Relaxed structures: P4/nmm SrTiN2(001) on R-3 CaSnF6(11-20)

6 cells of SrTiN2(001) on 2 of CaSnF6(11-20), with [120] along [1-100]; the film is strained by +4.6% and −3.6% in the plane and +0.0% along its normal. The learned potential PET-MAD placed the film on the substrate, for up to three pairs of terminations. DFT then relaxed up to 6 Å on each side of the interface, with the rest of the substrate held and the rest of the film rigid, and the same atoms of each slab alone.

The interface (14 Ca, 84 F, 72 N, 14 Sn, 36 Sr and 36 Ti atoms), relaxed in r2SCAN+rVV10:
256
Lattice="-4.5502 7.7252 0 -7.227 -7.7252 0 0 0 53.76" pbc="T T F"
F -7.366 -5.444 6.572
F -6.027 2.281 6.572
F -4.813 -4.579 7.009
F -6.375 -2.203 7.002
F -3.474 3.147 7.009
F -5.037 5.522 7.002
Ca -7.255 -7.555 7.728
Ca -5.917 0.17 7.728
Sn -6.492 -4.065 7.786
Sn -5.154 3.66 7.786
F -8.238 -3.504 8.504
F -6.899 4.221 8.504
F -9.886 -0.501 8.621
F -3.997 -0.501 8.621
F -6.681 -5.745 8.923
F -5.342 1.98 8.923
F -7.21 -0.604 9.317
F -1.321 -0.604 9.317
F -5.546 -3.301 9.371
F -4.208 4.425 9.371
F -8.464 1.72 9.496
F -2.575 1.72 9.496
Sn -8.857 -0.043 10.268
Sn -2.968 -0.043 10.268
Ca -8.174 3.784 10.302
Ca -2.285 3.784 10.302
F -9.119 -1.846 10.983
F -3.23 -1.846 10.983
F -10.51 0.508 11.172
F -4.621 0.509 11.172
F -7.601 -4.456 11.395
F -6.263 3.269 11.395
F -7.783 0.483 11.836
F -1.894 0.483 11.836
F -4.851 -4.458 12.155
F -6.253 -2.077 12.163
F -3.512 3.267 12.155
F -4.915 5.648 12.163
Sn -6.558 -3.863 12.957
Ca -5.889 0 12.957
Ca 0 0 12.957
Sn -5.219 3.863 12.957
F -6.863 -5.648 13.75
F -8.265 -3.267 13.758
F -5.524 2.077 13.75
F -6.926 4.458 13.758
F -9.842 -0.59 13.95
F -3.953 -0.59 13.95
F -5.549 -3.273 14.552
F -4.21 4.452 14.552
F -7.126 -0.595 14.744
F -1.237 -0.595 14.744
F -8.528 1.785 14.751
F -2.639 1.785 14.751
Ca -3.614 -3.863 15.545
Sn -8.833 0 15.545
Sn -2.944 0 15.545
Ca -2.275 3.863 15.545
F -9.138 -1.785 16.339
F -3.249 -1.785 16.339
F -10.54 0.595 16.346
F -4.651 0.595 16.346
F -7.567 -4.452 16.538
F -6.229 3.273 16.538
F -7.824 0.59 17.14
F -1.935 0.59 17.14
F -4.851 -4.458 17.332
F -6.253 -2.077 17.339
F -3.512 3.267 17.332
F -4.915 5.648 17.339
Sn -6.558 -3.863 18.133
Ca -5.889 0 18.133
Ca 0 0 18.133
Sn -5.219 3.863 18.133
F -6.878 -5.658 18.881
F -5.487 2.065 18.892
F -6.94 4.422 18.893
F -8.258 -3.32 18.978
F -9.873 -0.687 19.121
F -4.006 -0.481 19.346
F -5.519 -3.251 19.685
F -4.231 4.452 19.705
F -1.194 -0.84 19.834
F -8.974 1.7 19.989
F -2.322 1.606 20.145
F -7.146 -0.243 20.251
Ca -8.107 3.69 20.66
Sn -2.734 -0.193 20.847
Sn -9.077 -0.066 20.809
Ca -2.416 3.758 20.762
F -9.046 -1.929 21.406
F -3.168 -1.985 21.503
F -10.849 0.156 21.636
F -6.694 2.361 21.552
F -7.7 -4.341 21.733
F -4.186 0.651 21.849
F -5.052 -4.529 22.197
F -4.075 3.863 22.335
F -1.667 0.086 22.491
F -6.066 -1.851 22.577
F -8.431 0.396 22.636
Ca -6.209 0.576 22.584
Sn -6.541 -3.718 23.168
Ca -4.428 7.489 23.798
F -6.763 -5.603 23.99
F -2.531 2.672 24.046
F -7.945 -2.785 24.119
F -10.369 -2.056 24.074
F -5.432 2.199 24.093
F -5.632 5.295 24.083
Sn -4.156 3.847 24.3
F -5.186 -3.501 24.571
Sr -5.294 -5.627 26.156
Sr -9.17 -2.044 26.221
Sr -1.869 1.829 26.247
N -11.653 -0.022 26.326
N -4.065 3.787 26.307
Sr -5.568 -1.962 26.388
Sr -1.852 -1.978 26.362
N -7.564 -0.128 26.528
N -3.73 -0.125 26.524
Sr -5.958 1.809 26.459
N -7.326 -3.972 26.612
N -7.882 3.682 26.62
Ti -11.571 -0.09 28.19
Ti -7.659 -0.101 28.333
Ti -3.723 -0.084 28.314
Ti -4.041 3.797 28.251
Ti -7.337 -3.975 28.373
Ti -7.95 3.732 28.384
N -9.35 -3.957 28.936
N -9.638 -0.11 28.898
N -1.738 -0.108 28.904
N -3.878 1.865 28.94
N -5.94 3.751 28.945
N -4.193 5.685 28.898
N -7.191 -5.927 29.006
N -5.373 -3.978 29.001
N -7.504 -2.025 29.046
N -3.546 -2.033 29.026
N -5.677 -0.105 28.964
N -7.784 1.806 29.078
Ti -9.458 -2.033 29.616
Ti -5.519 -2.036 29.643
Ti -9.774 1.81 29.628
Ti -5.825 1.82 29.641
Ti -1.913 1.819 29.619
Ti -6.144 5.7 29.622
N -9.45 -2.04 31.449
N -5.524 -2.04 31.449
N -9.762 1.822 31.449
N -5.836 1.822 31.449
N -1.911 1.822 31.449
N -6.149 5.685 31.449
Sr -7.331 -3.971 31.553
Sr -11.569 -0.109 31.553
Sr -7.643 -0.109 31.553
Sr -3.717 -0.109 31.553
Sr -7.955 3.754 31.553
Sr -4.029 3.754 31.553
Sr -9.451 -2.039 34.047
Sr -5.525 -2.039 34.047
Sr -9.763 1.824 34.047
Sr -5.837 1.824 34.047
Sr -1.912 1.824 34.047
Sr -6.15 5.686 34.047
N -7.331 -3.971 34.151
N -11.569 -0.109 34.151
N -7.643 -0.109 34.151
N -3.718 -0.109 34.151
N -7.956 3.754 34.151
N -4.03 3.754 34.151
Ti -7.331 -3.971 35.979
Ti -11.569 -0.109 35.979
Ti -7.643 -0.109 35.979
Ti -3.718 -0.109 35.979
Ti -7.956 3.754 35.979
Ti -4.03 3.754 35.979
N -9.294 -3.971 36.615
N -5.368 -3.971 36.615
N -9.606 -0.108 36.615
N -5.68 -0.108 36.615
N -1.754 -0.108 36.615
N -5.992 3.754 36.615
N -7.176 -5.903 36.673
N -7.488 -2.041 36.673
N -3.562 -2.041 36.673
N -7.8 1.822 36.673
N -3.874 1.822 36.673
N -4.187 5.685 36.673
Ti -9.451 -2.04 37.31
Ti -5.525 -2.04 37.31
Ti -9.763 1.823 37.31
Ti -5.837 1.823 37.31
Ti -1.912 1.823 37.31
Ti -6.15 5.686 37.31
N -9.45 -2.04 39.138
N -5.524 -2.04 39.138
N -9.762 1.822 39.138
N -5.836 1.822 39.138
N -1.911 1.822 39.138
N -6.149 5.685 39.138
Sr -7.331 -3.971 39.242
Sr -11.569 -0.109 39.242
Sr -7.643 -0.109 39.242
Sr -3.717 -0.109 39.242
Sr -7.955 3.754 39.242
Sr -4.029 3.754 39.242
Sr -9.451 -2.039 41.736
Sr -5.525 -2.039 41.736
Sr -9.763 1.824 41.736
Sr -5.837 1.824 41.736
Sr -1.912 1.824 41.736
Sr -6.15 5.686 41.736
N -7.331 -3.971 41.84
N -11.569 -0.109 41.84
N -7.643 -0.109 41.84
N -3.718 -0.109 41.84
N -7.956 3.754 41.84
N -4.03 3.754 41.84
Ti -7.332 -3.97 43.667
Ti -11.57 -0.107 43.667
Ti -7.644 -0.107 43.667
Ti -3.718 -0.107 43.667
Ti -7.956 3.756 43.667
Ti -4.03 3.756 43.667
N -9.298 -3.971 44.286
N -5.372 -3.971 44.286
N -9.61 -0.108 44.286
N -5.685 -0.109 44.286
N -1.759 -0.108 44.286
N -5.997 3.754 44.286
N -7.178 -5.902 44.36
N -7.49 -2.039 44.36
N -3.564 -2.04 44.36
N -7.802 1.823 44.36
N -3.876 1.823 44.36
N -4.189 5.686 44.36
Ti -9.45 -2.04 44.982
Ti -5.525 -2.04 44.982
Ti -9.763 1.823 44.982
Ti -5.837 1.823 44.982
Ti -1.911 1.823 44.982
Ti -6.149 5.685 44.982
N -9.45 -2.043 46.798
N -5.525 -2.043 46.798
N -9.763 1.82 46.798
N -5.837 1.82 46.798
N -1.911 1.82 46.798
N -6.149 5.682 46.798
Sr -7.328 -3.971 46.956
Sr -11.566 -0.108 46.956
Sr -7.64 -0.108 46.956
Sr -3.714 -0.108 46.956
Sr -7.952 3.755 46.956
Sr -4.027 3.755 46.956

The strained slab of P4/nmm SrTiN2(001) alone (72 N, 36 Sr and 36 Ti atoms), relaxed in r2SCAN+rVV10:
144
Lattice="-4.5502 7.7252 0 -7.227 -7.7252 0 0 0 34.56" pbc="T T F"
Sr -9.428 -2.158 7.005
Sr -5.503 -2.157 7.004
Sr -9.739 1.704 7.004
Sr -5.816 1.707 7.003
Sr -1.889 1.705 7.004
Sr -6.127 5.568 7.004
N -7.281 -4.115 7.129
N -11.518 -0.253 7.129
N -7.593 -0.252 7.129
N -3.667 -0.254 7.129
N -7.904 3.609 7.129
N -3.98 3.61 7.13
Ti -7.286 -4.111 8.94
Ti -11.524 -0.248 8.94
Ti -7.599 -0.248 8.94
Ti -3.673 -0.248 8.94
Ti -7.911 3.614 8.94
Ti -3.985 3.614 8.94
N -7.127 -6.044 9.634
N -9.247 -4.115 9.573
N -5.322 -4.115 9.572
N -7.439 -2.182 9.633
N -3.514 -2.182 9.634
N -9.56 -0.252 9.573
N -5.634 -0.252 9.573
N -1.708 -0.252 9.573
N -7.751 1.681 9.634
N -3.826 1.681 9.634
N -5.946 3.61 9.573
N -4.138 5.543 9.634
Ti -9.401 -2.183 10.267
Ti -5.476 -2.183 10.267
Ti -9.714 1.679 10.267
Ti -5.788 1.679 10.267
Ti -1.862 1.679 10.267
Ti -6.1 5.542 10.267
N -9.4 -2.184 12.087
N -5.475 -2.184 12.087
N -9.713 1.678 12.087
N -5.787 1.678 12.087
N -1.861 1.678 12.087
N -6.099 5.541 12.087
Sr -7.281 -4.115 12.191
Sr -11.519 -0.253 12.191
Sr -7.594 -0.253 12.191
Sr -3.668 -0.253 12.191
Sr -7.906 3.61 12.191
Sr -3.98 3.61 12.191
Sr -9.402 -2.183 14.685
Sr -5.476 -2.183 14.685
Sr -9.714 1.68 14.685
Sr -5.788 1.68 14.685
Sr -1.862 1.68 14.685
Sr -6.1 5.542 14.685
N -7.282 -4.115 14.789
N -11.52 -0.253 14.789
N -7.594 -0.253 14.789
N -3.668 -0.253 14.789
N -7.906 3.61 14.789
N -3.981 3.61 14.789
Ti -7.282 -4.115 16.617
Ti -11.52 -0.253 16.617
Ti -7.594 -0.253 16.617
Ti -3.668 -0.253 16.617
Ti -7.906 3.61 16.617
Ti -3.981 3.61 16.617
N -7.126 -6.047 17.311
N -9.244 -4.115 17.253
N -5.319 -4.115 17.253
N -7.439 -2.185 17.311
N -3.513 -2.185 17.311
N -9.557 -0.253 17.253
N -5.631 -0.253 17.253
N -1.705 -0.253 17.253
N -7.751 1.678 17.311
N -3.825 1.678 17.311
N -5.943 3.61 17.253
N -4.137 5.54 17.311
Ti -9.402 -2.184 17.947
Ti -5.476 -2.184 17.947
Ti -9.714 1.679 17.947
Ti -5.788 1.679 17.947
Ti -1.862 1.679 17.947
Ti -6.1 5.541 17.947
N -9.4 -2.184 19.776
N -5.475 -2.184 19.776
N -9.713 1.678 19.776
N -5.787 1.678 19.776
N -1.861 1.678 19.776
N -6.099 5.541 19.776
Sr -7.281 -4.115 19.88
Sr -11.519 -0.253 19.88
Sr -7.594 -0.253 19.88
Sr -3.668 -0.253 19.88
Sr -7.906 3.61 19.88
Sr -3.98 3.61 19.88
Sr -9.402 -2.183 22.373
Sr -5.476 -2.183 22.373
Sr -9.714 1.68 22.373
Sr -5.788 1.68 22.373
Sr -1.862 1.68 22.373
Sr -6.1 5.542 22.373
N -7.282 -4.115 22.477
N -11.52 -0.253 22.477
N -7.594 -0.253 22.477
N -3.668 -0.253 22.477
N -7.906 3.61 22.477
N -3.981 3.61 22.477
Ti -7.282 -4.114 24.305
Ti -11.52 -0.251 24.305
Ti -7.595 -0.251 24.305
Ti -3.669 -0.251 24.305
Ti -7.907 3.611 24.305
Ti -3.981 3.611 24.305
N -9.249 -4.115 24.924
N -5.323 -4.115 24.924
N -9.561 -0.253 24.924
N -5.635 -0.253 24.924
N -1.71 -0.253 24.924
N -5.947 3.61 24.924
N -7.128 -6.046 24.998
N -7.441 -2.184 24.998
N -3.515 -2.184 24.998
N -7.753 1.679 24.998
N -3.827 1.679 24.998
N -4.139 5.542 24.998
Ti -9.401 -2.184 25.62
Ti -5.475 -2.184 25.62
Ti -9.713 1.678 25.62
Ti -5.788 1.678 25.62
Ti -1.862 1.678 25.62
Ti -6.1 5.541 25.62
N -9.401 -2.187 27.436
N -5.475 -2.187 27.436
N -9.713 1.675 27.436
N -5.788 1.675 27.436
N -1.862 1.675 27.436
N -6.1 5.538 27.436
Sr -7.279 -4.115 27.593
Sr -11.517 -0.252 27.593
Sr -7.591 -0.252 27.593
Sr -3.665 -0.252 27.593
Sr -7.903 3.61 27.593
Sr -3.977 3.61 27.593
